Relaxed point defects in CaAgAsO4 (Cmcm)

Each is one defect in a periodic cell, named by the atoms that it adds and removes. Nearby atoms may have rearranged, and its site needn't be the most stable one. Unless it was free, the lattice is the bulk crystal's, which may come from another functional.

One interstitial As atom (Ag12As13Ca12O48, charge +2, atomic moments summing to 0.8 μB), loosely relaxed in r2SCAN:
85
Lattice="8.7516 -4.7065 0 0 9.4131 7.0672 0 -9.4131 7.0672" pbc="T T T"
Ag 2.908 -3.054 1.183
O 7.442 -5.115 1.783
As 5.784 -1.438 1.803
O 1.417 -0.398 1.774
As 0.061 -1.43 1.894
O 4.408 -0.431 1.856
Ag 8.715 -2.996 2.096
O 5.924 -2.473 3.126
O 2.77 2.123 3.22
O 2.965 -2.707 3.342
O 0.067 -2.263 3.36
Ca 5.911 -4.767 3.547
Ca 0.085 -4.581 3.503
O 5.82 -7.099 3.702
Ca 2.878 -0.282 3.664
O 0.003 2.602 4.185
As 3.005 -3.311 4.894
As 5.845 -7.96 5.144
O 7.203 -9.006 5.223
As 5.854 1.459 5.175
O 4.473 -8.969 5.311
Ag 2.954 -6.428 5.338
O 4.345 -4.298 5.276
O 7.408 -4.257 5.33
O 1.603 -4.222 5.346
Ag 5.875 -1.718 5.28
O 7.209 0.419 5.318
O 4.486 0.454 5.307
O 1.585 5.061 5.259
O 1.365 0.414 5.365
As 0.032 1.476 5.446
Ag 2.931 2.867 5.365
Ag 8.656 -6.401 5.549
O 3.011 -1.884 5.828
O 5.93 -6.854 6.43
O 5.922 2.6 6.426
O 0.16 -7.132 6.926
O 0.044 2.322 6.905
Ca 8.531 -9.611 7.02
Ca 5.942 -4.655 7.028
Ca 0.017 4.62 7.042
Ca 2.959 -9.289 7.138
Ca 2.987 0.048 7.086
Ca 5.893 4.763 7.16
O 5.758 -11.784 7.455
Ag 2.012 -3.028 7.548
O 5.877 -2.398 7.484
O 3.099 2.255 7.526
O 3.241 -6.962 7.577
O 8.585 -7.259 7.724
O 0.065 6.837 7.709
Ag 5.871 1.765 8.549
Ag 5.748 -7.666 8.565
O 7.121 -9.777 8.837
O 1.384 -5.238 8.848
O 1.377 -0.449 8.815
O 7.248 -0.332 8.845
O 1.587 4.266 8.792
O 7.368 -5.066 8.875
As 5.957 -1.432 8.876
O 4.49 -0.532 8.946
As 2.972 3.264 8.877
O 4.329 4.301 8.892
As 2.755 -6.222 9.005
As 8.716 -6.107 8.997
Ag 0.104 1.793 9.128
As 3.712 -3.161 9.171
O 4.029 -4.975 9.378
O 6.058 -2.467 10.234
O 2.856 2.269 10.241
O 0.022 -2.249 10.446
Ca 8.639 -9.305 10.585
Ca 2.922 0.006 10.644
O 2.962 -2.574 10.722
O 5.856 -7.11 10.778
Ca 6.057 -4.821 10.784
O 0.042 2.596 11.27
As 2.952 -3.366 12.295
O 4.364 -4.282 12.393
Ag 5.913 -1.729 12.371
O 1.444 0.427 12.39
O 7.476 -4.279 12.485
As 0.09 1.457 12.521
Ag 0.036 -1.724 12.682
O 2.868 -2.044 13.322

O in place of one Ag atom (Ag11As12Ca12O49, charge -1), loosely relaxed in r2SCAN:
84
Lattice="8.7516 -4.7065 0 0 9.4131 7.0672 0 -9.4131 7.0672" pbc="T T T"
As 8.747 -6.173 1.699
O 7.344 -5.215 1.681
Ag 2.936 -2.935 1.703
As 5.799 -1.411 1.737
O 1.396 -0.508 1.683
O 4.411 -0.392 1.738
O 8.736 -7.148 3.088
O 5.758 -2.371 3.125
O 8.728 -2.438 3.064
O 2.947 2.329 3.13
Ca 5.94 -4.646 3.462
Ca 2.813 0.049 3.462
O 5.821 -6.95 3.884
O 2.878 -2.248 3.893
O 0.006 2.657 4.519
O 4.462 -8.999 5.25
O 7.191 -9.009 5.228
As 5.83 -7.963 5.234
O 4.297 -4.29 5.221
As 2.921 -3.263 5.237
O 4.447 0.424 5.232
O 7.185 0.387 5.238
As 5.834 1.441 5.233
O 1.566 5.103 5.216
Ag 2.906 -6.457 5.281
O 1.563 -4.314 5.256
Ag 0.001 -1.863 5.256
Ag 5.777 -1.737 5.285
Ag 2.977 2.97 5.294
O 7.384 -4.358 5.359
O 1.372 0.341 5.363
As 0.004 1.308 5.597
O 5.841 -6.972 6.599
O 2.941 -2.274 6.607
O 5.825 2.445 6.59
O 2.904 7.159 6.582
O 8.745 -11.759 6.75
Ca 8.733 -9.516 7.025
Ca 2.885 -9.396 7.036
O 0.009 2.222 6.999
Ca 0.017 4.624 6.966
Ca 5.865 4.727 7.036
Ca 5.766 -4.727 7.052
Ca 2.988 -0.018 7.056
O 0.009 -2.498 7.425
O 5.814 -2.436 7.44
O 8.745 2.18 7.438
O 2.956 2.266 7.443
O 5.763 -11.842 7.458
O 2.963 -7.131 7.451
O 7.109 -9.728 8.736
O 1.599 -5.029 8.737
Ag 5.772 -7.653 8.772
As 2.902 -6.13 8.808
O 7.39 -5.16 8.77
O 4.289 -5.104 8.819
Ag 2.919 -2.951 8.774
As 0.004 -1.495 8.784
As 5.859 -1.439 8.804
O 1.376 -0.457 8.772
O 4.494 -0.4 8.828
O 7.218 -0.398 8.765
Ag 5.882 1.772 8.773
As 2.935 3.275 8.8
O 1.574 4.316 8.766
O 4.303 4.306 8.815
Ag 0.015 1.662 9.119
O 0.011 -2.469 10.16
O 5.891 -2.428 10.17
O 2.889 2.278 10.163
Ca 8.731 -9.511 10.441
Ca 0.017 4.715 10.533
Ca 5.853 -4.714 10.565
Ca 2.904 -0.002 10.571
O 5.852 -6.976 10.94
O 2.955 -2.272 10.934
O 0.01 2.493 11.111
O 4.302 -4.287 12.323
O 7.395 -4.322 12.331
As 2.922 -3.264 12.3
Ag 0.004 -1.797 12.344
O 1.36 0.385 12.33
Ag 5.843 -1.749 12.362
As 0.001 1.434 12.439

O in place of one Ag atom (Ag11As12Ca12O49, charge -3), loosely relaxed in r2SCAN:
84
Lattice="8.7516 -4.7065 0 0 9.4131 7.0672 0 -9.4131 7.0672" pbc="T T T"
O 4.591 -2.388 0.715
As 5.825 -1.464 1.653
Ag 2.776 -3.021 1.797
O 1.471 -0.556 1.827
O 7.437 -5.126 1.888
As 0.029 -1.461 1.899
O 4.587 -0.181 1.886
O 5.891 -2.452 3.067
O 0.043 -2.501 3.247
O 2.991 2.344 3.295
Ca 3.011 0.062 3.53
Ca 5.913 -4.659 3.576
Ca 8.703 -0.124 3.578
Ca 0.067 -4.917 3.71
O 0.036 2.284 3.76
O 5.819 -6.981 3.904
O 3.053 -2.177 3.992
Ag 5.906 -1.677 5.178
As 0.062 1.414 5.17
O 1.608 4.947 5.212
O 4.509 -9.033 5.311
O 7.228 -8.945 5.33
As 5.843 -7.945 5.281
O 4.348 -4.269 5.344
O 1.619 -4.201 5.324
As 2.992 -3.212 5.31
O 1.425 0.381 5.322
O 7.453 -4.332 5.36
Ag 0.061 -1.841 5.426
O 4.533 0.502 5.389
O 7.238 0.511 5.447
As 5.884 1.572 5.38
Ag 2.935 -6.432 5.487
Ag 3.054 2.982 5.477
O 0.424 -6.557 5.814
O 0.059 2.537 6.452
O 5.805 -6.908 6.613
O 3.025 -2.213 6.675
O 5.81 2.658 6.676
Ca 5.865 -4.679 7.111
Ca 2.955 0.005 7.09
Ca 0.1 4.726 7.13
Ca 3.092 -9.603 7.189
Ca 5.915 5.123 7.228
Ca 8.519 -9.695 7.26
O 6.947 -11.466 7.441
O 5.93 -2.378 7.472
O 2.92 -7.288 7.62
O 0.025 -2.581 7.581
O 2.872 2.223 7.611
O 8.653 2.212 7.625
Ag 0.061 1.614 8.396
Ag 2.793 -3.078 8.669
Ag 5.916 -7.652 8.837
O 4.287 -5.153 8.844
O 1.38 -0.489 8.843
O 4.536 -0.345 8.819
Ag 5.997 1.82 8.774
As 2.92 -6.21 8.916
O 1.542 -5.196 8.865
O 7.393 -5.209 8.873
As 0.016 -1.54 8.916
As 5.89 -1.398 8.854
O 7.272 -0.385 8.896
O 4.383 4.17 8.933
O 1.635 4.309 8.948
As 2.978 3.222 8.973
O 7.105 -9.644 9.108
O 5.793 -2.368 10.231
O 0.046 -2.46 10.328
O 2.897 2.238 10.34
O 8.641 -2.61 10.481
Ca 5.842 -4.651 10.649
Ca 2.977 -0.1 10.613
O 2.969 -2.435 10.764
O 5.9 -6.892 11.058
As 0.089 1.446 12.029
As 2.847 -3.278 12.222
O 1.387 0.363 12.224
O 4.31 -4.156 12.439
O 7.429 -4.175 12.397
Ag 5.909 -1.757 12.478
Ag 0.001 -1.703 12.533
O 2.394 -2.123 13.342

O in place of one Ag atom (Ag11As12Ca12O49, charge -2, atomic moments summing to 0.9 μB), loosely relaxed in r2SCAN:
84
Lattice="8.7516 -4.7065 0 0 9.4131 7.0672 0 -9.4131 7.0672" pbc="T T T"
O 5.046 -2.999 1.425
O 4.484 -0.41 1.739
O 7.436 -5.105 1.776
Ag 2.914 -2.969 1.766
As 0.039 -1.421 1.777
O 1.467 -0.493 1.772
As 5.903 -1.414 1.85
O 0.034 -2.493 3.097
O 3.095 2.335 3.199
Ca 5.859 -4.423 3.401
O 6.173 -2.077 3.422
Ca 2.965 0.046 3.5
Ca 0.048 -4.8 3.61
Ca 8.703 -0.132 3.591
O 0.258 2.3 3.781
O 2.993 -2.251 3.918
O 5.83 -6.825 3.977
O 7.215 -8.922 5.25
O 7.426 -4.306 5.234
As 0.067 1.407 5.172
O 4.48 -8.951 5.253
As 5.839 -7.896 5.28
Ag 8.737 -6.505 5.289
O 4.309 -4.305 5.254
O 1.566 -4.233 5.315
As 2.957 -3.252 5.282
O 1.398 0.325 5.332
O 4.496 0.483 5.312
O 1.587 5.074 5.334
Ag 2.885 -6.426 5.376
O 7.237 0.492 5.415
As 5.865 1.518 5.357
Ag 2.917 2.944 5.376
Ag 5.915 -1.684 5.542
O 0.396 -6.78 6.181
O 8.734 -2.214 6.488
O 3.041 -2.26 6.646
O 2.928 7.167 6.609
O 5.84 -6.972 6.689
O 5.79 2.506 6.723
Ca 5.864 -4.727 7.011
Ca 2.939 -0.025 7.05
Ca 2.935 -9.397 7.06
Ca 0.046 4.726 7.121
Ca 5.911 4.815 7.106
Ca 8.542 -9.573 7.191
O 6.659 -11.314 7.394
O 2.989 -7.17 7.546
O 0.046 -2.526 7.469
O 2.735 2.196 7.526
O 0.024 6.991 7.47
O 5.9 -2.487 7.608
Ag 0.041 1.657 8.53
O 7.402 -5.192 8.815
O 4.291 -5.055 8.809
Ag 2.812 -3.002 8.777
As 0.015 -1.532 8.833
O 1.384 -0.488 8.812
O 4.503 -0.365 8.805
Ag 5.767 -7.645 8.892
As 2.945 -6.136 8.875
O 1.549 -5.149 8.867
As 5.855 -1.407 8.907
O 7.23 -0.391 8.885
Ag 5.919 1.835 8.905
As 2.897 3.181 8.892
O 4.358 4.019 8.852
O 1.626 4.35 8.887
O 7.129 -9.532 9.048
O 0.045 -2.498 10.214
O 5.756 -2.345 10.304
O 2.8 2.212 10.268
Ca 5.868 -4.657 10.58
Ca 2.95 -0.062 10.572
O 8.666 -2.483 10.66
O 2.924 -2.338 10.955
O 5.929 -6.883 11.08
As 0.079 1.422 12.144
O 1.378 0.3 12.24
As 2.938 -3.286 12.349
O 4.328 -4.289 12.381
O 7.421 -4.236 12.387
Ag 0.007 -1.77 12.368
Ag 5.873 -1.724 12.425

O in place of one Ca atom (Ag12As12Ca11O49, charge -2), loosely relaxed in r2SCAN:
84
Lattice="8.7516 -4.7065 0 0 9.4131 7.0672 0 -9.4131 7.0672" pbc="T T T"
O 5.782 -2.526 0.496
Ag 2.849 -3.001 1.562
Ag 0.044 1.978 1.682
O 7.336 -5.154 1.757
As 5.761 -1.489 1.838
O 4.348 -0.523 1.752
O 1.322 -0.413 1.804
As 8.717 -6.151 1.876
O 5.79 -2.476 3.208
O 3.172 2.059 3.194
O 8.699 -7.091 3.275
Ca 5.8 -4.726 3.509
Ca 8.727 -9.44 3.577
Ca 2.91 -0.133 3.558
O 2.981 -2.391 3.719
O 5.657 -6.978 3.795
O 0.057 2.417 3.862
O 7.04 -9.022 5.039
O 1.631 -4.364 5.084
As 2.938 -3.302 5.14
As 5.736 -7.957 5.169
O 7.404 -4.351 5.232
O 7.238 0.409 5.211
As 0.006 1.406 5.211
As 5.861 1.428 5.206
Ag 2.823 2.942 5.249
O 1.522 5.11 5.237
O 4.34 -8.938 5.308
O 4.339 -4.275 5.298
O 1.363 0.363 5.3
O 4.514 0.367 5.284
Ag 2.663 -6.449 5.414
Ag 5.919 -1.756 5.353
Ag 8.743 -6.621 5.481
O 2.855 -2.185 6.41
O 5.877 -6.93 6.503
O 8.749 -11.722 6.624
O 8.701 -2.295 6.575
O 5.87 2.421 6.583
Ca 5.853 -4.709 7.022
Ca 2.958 -0.007 7.038
Ca 8.738 -0.034 6.977
Ca 5.802 4.676 7.049
Ca 2.864 -9.43 7.075
O 2.906 2.257 7.443
O 2.948 -7.213 7.548
O 5.746 -2.468 7.526
O 8.48 -7.09 7.697
O 0.009 6.869 7.65
O 0.635 -3.503 8.172
Ag 2.881 -3.076 8.587
Ag 5.913 -7.743 8.672
Ag 5.855 1.735 8.736
O 4.511 -5.314 8.816
O 7.411 -4.899 8.841
O 1.403 -0.383 8.803
O 4.462 -0.394 8.837
O 7.199 -0.439 8.778
Ag 0.038 1.868 8.765
As 2.879 3.235 8.826
O 1.503 4.26 8.78
O 4.24 4.277 8.81
As 5.816 -1.448 8.875
O 7.038 -9.808 8.951
As 3.104 -6.286 8.953
As 8.721 -5.968 9.022
O 1.86 -5.22 9.248
O 2.833 2.251 10.191
Ca 0.032 -4.505 10.298
O 5.828 -2.372 10.28
O 8.673 -6.825 10.45
Ca 5.834 -4.675 10.609
Ca 2.923 -0.04 10.606
O 2.926 -2.349 10.847
O 5.863 -6.986 10.924
O 8.72 -2.337 10.962
As 2.896 -3.284 12.244
O 4.258 -4.324 12.337
O 1.335 0.34 12.32
O 7.356 -4.341 12.358
As 8.733 -3.303 12.352
Ag 6.099 -1.694 12.558
Ag 8.727 -6.447 12.658
O 2.877 -2.24 13.577

O in place of one Ca atom (Ag12As12Ca11O49, charge -4), loosely relaxed in r2SCAN:
84
Lattice="8.7516 -4.7065 0 0 9.4131 7.0672 0 -9.4131 7.0672" pbc="T T T"
Ag 3.181 -2.914 1.514
As 5.954 -1.373 1.657
O 4.41 -0.453 1.732
As 0.061 -1.625 1.834
O 1.438 -0.594 1.769
O 7.371 -5.45 1.855
Ag 0.561 1.473 2.391
O 5.914 -2.488 2.965
O 2.952 2.192 3.095
O 0.146 -2.534 3.249
Ca 5.871 -4.702 3.484
Ca 3.074 -0.103 3.52
O 5.791 -6.957 3.811
O 3.081 -2.348 3.802
O 0.053 2.616 4.238
O 7.155 -9.017 5.051
Ag 5.934 -1.722 5.09
O 4.452 -8.976 5.246
As 5.822 -7.961 5.16
O 1.658 -4.309 5.157
As 3.017 -3.301 5.192
Ag 3.072 3.04 5.157
O 1.609 5.105 5.151
O 4.425 -4.254 5.286
O 7.464 -4.334 5.281
O 1.444 0.391 5.284
O 4.571 0.419 5.323
O 7.28 0.479 5.293
As 5.91 1.507 5.276
Ag 0.003 -1.986 5.431
As 0.072 1.399 5.412
O 5.918 -6.932 6.501
O 2.96 -2.21 6.497
O 5.93 2.545 6.607
Ag 0.36 -5.194 6.805
O 0.052 2.259 6.858
Ca 0.105 4.599 6.945
Ca 2.951 -9.356 7.018
Ca 5.876 -4.704 7.026
Ca 2.982 0.039 7.056
Ca 6.073 4.914 7.079
O 5.391 -11.714 7.35
O 5.848 -2.379 7.331
O 3.006 2.353 7.268
O 2.826 -7.093 7.449
O 0.093 -2.577 7.562
O 0.069 6.774 7.554
O 7.884 -12.638 7.775
O 7.762 -11.196 8.092
Ag 2.831 -2.957 8.613
Ag 5.653 -7.614 8.668
O 7.423 -5.155 8.748
As 5.881 -1.426 8.731
O 7.248 -0.393 8.717
Ag 5.843 1.755 8.727
As 3.004 3.273 8.696
O 1.654 4.332 8.703
O 4.369 4.311 8.746
As 2.991 -6.157 8.823
O 4.427 -5.214 8.822
As 0.043 -1.481 8.836
O 1.416 -0.438 8.763
O 4.509 -0.397 8.784
O 1.725 -5.037 8.994
Ag 0.065 1.703 8.957
O 6.842 -9.399 9.272
O 2.97 2.198 9.968
O 5.897 -2.441 10.074
O 0.04 -2.31 10.302
Ca 8.733 -9.324 10.445
Ca 5.983 -4.673 10.605
Ca 2.86 0.054 10.627
Ca 0.108 4.603 10.552
O 2.992 -2.289 10.786
O 0.065 2.404 10.93
O 5.81 -6.931 10.978
As 2.934 -3.216 12.196
O 4.34 -4.196 12.31
O 7.478 -4.233 12.28
Ag 6.094 -1.743 12.33
O 1.383 0.427 12.374
Ag 0.055 -1.567 12.549
As 0.087 1.657 12.522
O 2.73 -2.155 13.483

O in place of one Ca atom (Ag12As12Ca11O49, charge -1, atomic moments summing to 0.9 μB), loosely relaxed in r2SCAN:
84
Lattice="8.7516 -4.7065 0 0 9.4131 7.0672 0 -9.4131 7.0672" pbc="T T T"
O 5.813 -2.501 0.498
Ag 2.865 -2.985 1.576
O 7.354 -5.13 1.749
Ag 0.033 1.932 1.685
As 8.725 -6.144 1.833
As 5.775 -1.468 1.841
O 4.355 -0.512 1.75
O 1.334 -0.405 1.795
O 8.699 -7.118 3.209
O 5.796 -2.456 3.212
O 3.168 2.133 3.221
Ca 5.816 -4.711 3.51
Ca 2.914 -0.082 3.54
Ca 8.722 -9.447 3.595
O 2.974 -2.329 3.781
O 5.685 -6.949 3.856
O 0.059 2.406 3.873
O 7.074 -9.001 5.091
O 1.644 -4.371 5.092
As 5.763 -7.947 5.217
As 2.937 -3.297 5.158
O 7.23 0.407 5.246
As 0.012 1.41 5.234
As 5.863 1.442 5.229
O 1.523 5.089 5.239
O 4.367 -8.931 5.328
O 7.414 -4.352 5.251
O 4.351 -4.243 5.31
O 1.373 0.368 5.31
O 4.51 0.385 5.278
Ag 2.867 2.948 5.311
Ag 2.658 -6.467 5.408
Ag 0.045 -1.83 5.356
Ag 5.902 -1.753 5.364
O 2.81 -2.229 6.494
O 0.039 -7.047 6.625
O 5.897 -6.938 6.573
O 8.706 -2.291 6.595
O 5.86 2.428 6.606
Ca 5.842 -4.703 7.022
Ca 2.983 0.013 7.042
Ca -0.001 4.686 7.015
Ca 2.868 -9.439 7.062
Ca 5.801 4.691 7.054
O 5.739 -2.467 7.534
O 2.903 2.259 7.474
O 2.996 -7.214 7.555
O 8.598 -7.055 7.585
O 0.021 6.9 7.593
O 0.514 -3.553 7.96
Ag 2.648 -3.27 8.448
Ag 5.866 -7.729 8.716
O 4.404 -5.176 8.823
O 7.39 -4.956 8.842
O 1.405 -0.394 8.815
O 4.461 -0.391 8.832
O 7.198 -0.43 8.787
Ag 5.854 1.75 8.783
Ag 0.043 1.88 8.776
O 1.52 4.279 8.811
O 4.246 4.289 8.829
As 3.083 -6.27 8.946
As 5.817 -1.439 8.877
As 2.888 3.242 8.855
O 7.048 -9.776 8.977
As 8.725 -5.966 9.034
O 1.76 -5.243 9.158
O 2.849 2.241 10.207
O 5.826 -2.36 10.286
Ca 8.74 -9.34 10.433
O 8.706 -6.963 10.359
Ca 5.807 -4.652 10.62
Ca 2.964 -0.065 10.618
O 2.896 -2.422 10.772
O 5.887 -6.975 10.937
O 8.719 -2.349 10.96
As 2.891 -3.293 12.217
O 7.363 -4.359 12.348
O 4.257 -4.326 12.337
As 8.743 -3.325 12.343
O 1.34 0.311 12.293
Ag 8.725 -6.464 12.579
Ag 6.12 -1.686 12.552
O 2.879 -2.233 13.535

O in place of one Ca atom (Ag12As12Ca11O49, charge -3, atomic moments summing to 0.8 μB), loosely relaxed in r2SCAN:
84
Lattice="8.7516 -4.7065 0 0 9.4131 7.0672 0 -9.4131 7.0672" pbc="T T T"
Ag 3.154 -2.919 1.573
As 5.98 -1.413 1.598
O 4.459 -0.492 1.744
As 0.051 -1.562 1.831
O 1.43 -0.535 1.762
O 7.394 -5.321 1.856
Ag 0.483 1.491 2.397
O 5.993 -2.54 2.887
O 2.95 2.197 3.091
O 0.13 -2.482 3.237
Ca 5.845 -4.734 3.512
Ca 3.067 -0.089 3.519
O 5.805 -6.997 3.806
O 3.1 -2.334 3.828
O 0.022 2.622 4.252
Ag 5.922 -1.743 5.035
O 7.191 -9.009 5.107
As 5.841 -7.971 5.18
O 1.654 -4.307 5.168
As 3.008 -3.299 5.215
Ag 3.028 3.009 5.172
O 1.6 5.106 5.198
O 4.478 -8.999 5.265
O 7.45 -4.32 5.294
O 4.421 -4.245 5.299
O 1.436 0.404 5.285
O 4.56 0.393 5.33
O 7.268 0.458 5.295
As 5.895 1.48 5.271
Ag 0.021 -1.888 5.403
As 0.06 1.409 5.432
O 5.908 -6.927 6.509
O 2.936 -2.22 6.528
O 5.91 2.53 6.594
Ag 0.252 -4.859 6.944
O 0.054 2.272 6.877
Ca 2.977 -9.355 7.042
Ca 5.869 -4.689 7.037
Ca 0.082 4.612 6.982
Ca 2.971 0.031 7.064
Ca 6.038 4.858 7.059
O 5.488 -11.716 7.271
O 5.841 -2.355 7.31
O 2.998 2.346 7.3
O 8.098 -12.663 7.411
O 2.776 -7.1 7.443
O 0.068 -2.486 7.541
O 0.032 6.82 7.564
O 7.925 -11.308 7.968
Ag 5.718 -7.636 8.669
Ag 2.87 -2.947 8.656
As 5.877 -1.43 8.725
Ag 5.86 1.754 8.72
As 2.987 3.278 8.72
O 1.637 4.338 8.727
As 2.956 -6.16 8.813
O 4.396 -5.223 8.799
O 7.419 -5.106 8.781
O 1.414 -0.398 8.802
O 4.51 -0.393 8.803
O 7.25 -0.404 8.754
O 4.362 4.307 8.754
As 0.037 -1.433 8.85
O 1.712 -5.022 9.018
Ag 0.079 1.726 9.002
O 6.979 -9.489 9.086
O 5.883 -2.475 10.049
O 2.926 2.225 10.014
O 0.036 -2.312 10.287
Ca 8.745 -9.317 10.484
Ca 5.895 -4.718 10.578
Ca 2.908 0.052 10.627
Ca 0.113 4.657 10.581
O 2.993 -2.293 10.844
O 5.808 -6.988 10.95
O 8.741 -2.269 11.013
O 7.461 -4.37 12.211
As 2.939 -3.232 12.248
Ag 6.082 -1.74 12.242
O 4.333 -4.229 12.347
O 1.374 0.416 12.395
Ag 0.09 -1.682 12.519
As 0.007 1.507 12.487
O 2.757 -2.177 13.547

O in place of one As atom (Ag12As11Ca12O49, charge +1, atomic moments summing to 1.9 μB), loosely relaxed in r2SCAN:
84
Lattice="8.7516 -4.7065 0 0 9.4131 7.0672 0 -9.4131 7.0672" pbc="T T T"
As 0.022 -1.461 1.626
Ag 0.013 1.704 1.723
O 7.404 -5.143 1.767
As 5.794 -1.368 1.796
O 1.382 -0.423 1.754
O 4.466 -0.313 1.768
Ag 2.901 -2.915 1.985
O 0.028 -2.585 2.901
O 5.752 -2.368 3.154
O 2.729 2.509 3.151
Ca 5.814 -4.663 3.507
Ca 2.916 0.148 3.522
Ca 0.095 4.535 3.657
O 8.683 -2.399 3.897
O 5.911 -6.922 4.098
O 2.812 -2.12 4.174
Ag 8.59 -6.49 4.952
O 4.52 -9.038 5.345
Ag 2.922 -6.493 5.308
O 4.159 -4.29 5.262
O 7.334 -4.346 5.258
As 8.725 -3.338 5.307
Ag 5.871 -1.735 5.338
O 1.349 0.351 5.296
O 4.51 0.411 5.254
O 7.254 0.44 5.32
As 5.868 1.462 5.321
O 7.256 -8.974 5.375
As 5.856 -7.977 5.425
O 1.419 -4.228 5.388
As 2.816 -3.244 5.432
Ag 2.957 2.944 5.396
O 1.583 5.087 5.413
O 8.728 -11.85 6.564
O 0 2.382 6.659
O 5.788 2.396 6.726
O 3.004 7.095 6.82
O 5.785 -7.084 6.855
O 2.875 -2.409 6.924
Ca 8.698 -9.681 7.039
Ca 5.663 -4.704 6.988
Ca 3.027 -0.051 7.048
Ca 2.932 -9.381 7.078
Ca 0.029 4.696 7.133
Ca 5.896 4.702 7.052
O 8.577 -6.384 7.171
O 0.012 7.081 7.252
O 5.952 -11.771 7.502
O 2.728 -6.991 7.494
O 5.893 -2.472 7.472
O 2.861 2.224 7.54
O 8.106 -5.228 7.693
O 7.106 -5.433 8.73
Ag 1.675 -2.573 8.75
As 2.881 -5.956 8.826
O 4.269 -5.007 8.816
O 1.538 -4.819 8.778
As 5.904 -1.469 8.83
O 7.292 -0.467 8.845
O 4.598 -0.373 8.803
Ag 0.518 1.355 8.807
O 4.324 4.302 8.802
O 7.22 -9.775 8.91
Ag 6.903 -7.596 8.914
O 1.692 -0.547 8.865
As 2.965 3.268 8.868
O 1.603 4.302 8.9
Ag 5.898 1.737 8.951
O 0.077 -2.649 10.037
O 5.872 -2.422 10.224
O 3.015 2.28 10.244
Ca 5.742 -4.68 10.601
Ca 3.075 -0.066 10.599
Ca 0.001 4.572 10.611
O 0.076 2.25 10.89
O 5.885 -6.952 11.029
O 2.864 -2.296 11.121
Ag 0.115 -1.919 12.053
O 7.419 -4.467 12.278
O 1.412 0.26 12.336
As 0.033 1.265 12.266
O 4.309 -4.309 12.424
Ag 5.798 -1.789 12.376
As 2.943 -3.27 12.49

O in place of one As atom (Ag12As11Ca12O49, charge -1, atomic moments summing to 1.8 μB), loosely relaxed in r2SCAN:
84
Lattice="8.7516 -4.7065 0 0 9.4131 7.0672 0 -9.4131 7.0672" pbc="T T T"
As 8.74 -6.187 1.76
O 7.365 -5.151 1.766
Ag 8.714 -3.032 1.754
Ag 2.882 -2.922 1.776
As 5.799 -1.424 1.773
O 1.349 -0.428 1.764
O 4.431 -0.406 1.767
O 8.743 -7.153 3.146
O 5.817 -2.421 3.139
O 2.967 2.284 3.138
Ca 5.829 -4.705 3.547
Ca 8.734 -0.175 3.543
Ca 2.893 0.012 3.53
O 2.885 -2.249 3.947
O 0.009 2.306 3.899
O 5.847 -6.973 3.954
O 4.497 0.447 5.226
O 7.236 -8.985 5.322
As 5.868 -7.947 5.33
Ag 2.929 -6.444 5.333
O 7.383 -4.357 5.304
O 1.504 -4.277 5.324
O 4.239 -4.276 5.285
As 2.874 -3.244 5.309
Ag 5.805 -1.73 5.284
O 1.359 0.336 5.307
O 7.231 0.418 5.29
As 0 1.38 5.315
As 5.871 1.465 5.271
Ag 2.928 2.969 5.283
O 1.506 5.136 5.286
O 4.5 -8.973 5.371
Ag 8.747 -6.479 5.477
O 0.006 2.424 6.628
O 5.84 2.443 6.645
O 0.006 -7.089 6.682
O 5.929 -6.924 6.671
O 2.846 -2.244 6.667
O 2.894 7.156 6.67
Ca 8.735 -9.579 7.07
Ca 2.895 -9.407 7.069
Ca 5.798 -4.616 7.093
Ca 2.965 0.068 7.079
Ca 0.01 4.678 7.082
Ca 5.831 4.708 7.053
O 5.745 -2.312 7.444
O 8.743 2.271 7.436
O 2.969 2.376 7.449
O 5.828 -11.838 7.477
O 2.957 -7.139 7.476
O 0.023 -2.665 7.679
O 7.169 -9.815 8.84
Ag 6 -7.502 8.832
As 2.907 -6.136 8.837
O 1.471 -5.216 8.838
O 4.185 -5.014 8.832
O 7.083 -4.713 8.834
Ag 2.837 -2.803 8.844
O 0.019 -1.907 8.834
As 5.84 -1.37 8.839
O 7.262 -0.416 8.836
O 4.549 -0.25 8.836
O 1.68 -0.111 8.835
Ag 0.04 1.104 8.826
Ag 5.893 1.792 8.833
As 2.943 3.329 8.837
O 1.564 4.346 8.837
O 4.299 4.384 8.833
O 0.071 -2.681 9.98
O 5.744 -2.309 10.236
O 2.976 2.384 10.231
Ca 5.797 -4.617 10.575
Ca 2.964 0.072 10.59
Ca 0.009 4.672 10.593
O 5.957 -6.929 10.995
O 2.851 -2.237 11.018
O 0.011 2.414 11.02
Ag 8.743 -6.475 12.16
As 0 1.382 12.344
O 7.384 -4.355 12.363
O 4.241 -4.278 12.384
As 2.876 -3.244 12.37
Ag 5.805 -1.732 12.399
O 1.359 0.339 12.363
